Relaxed crystal structures

LaMg10Pd2 (Fmmm), relaxed in r2SCAN:
{"group": "Fmmm", "cell": {"a": 5.716, "b": 13.765, "c": 14.478}, "sites": [["La", "4a", 0, 0, 0], ["Mg", "8e", 0.25, 0.25, 0], ["Mg", "16m", 0, 0.1032, 0.3813], ["Mg", "16m", 0, 0.1599, 0.1818], ["Pd", "8d", 0.25, 0, 0.25]]}

La4PdSi3 (Pmm2), relaxed in r2SCAN:
{"group": "Pmm2", "cell": {"a": 4.117, "b": 4.446, "c": 11.428}, "sites": [["La", "1a", 0, 0, 0], ["La", "1b", 0, 0.5, 0.497], ["La", "1c", 0.5, 0, 0.284], ["La", "1d", 0.5, 0.5, 0.7764], ["Pd", "1a", 0, 0, 0.708], ["Si", "1b", 0, 0.5, 0.205], ["Si", "1c", 0.5, 0, 0.5726], ["Si", "1d", 0.5, 0.5, 0.0771]]}

LaMgPd2Al (P4/nmm), relaxed in r2SCAN:
{"group": "P4/nmm", "origin": 2, "cell": {"a": 4.355, "c": 10.945}, "sites": [["La", "2c", 0.25, 0.25, 0.2656], ["Mg", "2a", 0.75, 0.25, 0], ["Pd", "2b", 0.75, 0.25, 0.5], ["Pd", "2c", 0.25, 0.25, 0.8464], ["Al", "2c", 0.25, 0.25, 0.6132]]}

La2Pd5Ge2 (P4/mmm), relaxed in r2SCAN:
{"group": "P4/mmm", "cell": {"a": 4.37, "c": 9.02}, "sites": [["La", "1a", 0, 0, 0], ["La", "1b", 0, 0, 0.5], ["Pd", "1c", 0.5, 0.5, 0], ["Pd", "4i", 0, 0.5, 0.2254], ["Ge", "2h", 0.5, 0.5, 0.3592]]}

La2Pd5Ge2 (R-3m), relaxed in r2SCAN:
{"group": "R-3m", "cell": {"a": 5.689, "c": 36.813}, "sites": [["La", "6c", 0, 0, 0.0522], ["La", "6c", 0, 0, 0.1497], ["Pd", "3b", 0, 0, 0.5], ["Pd", "9e", 0.5, 0, 0], ["Pd", "18h", 0.5012, 0.4988, 0.1062], ["Ge", "6c", 0, 0, 0.2798], ["Ge", "6c", 0, 0, 0.3866]]}
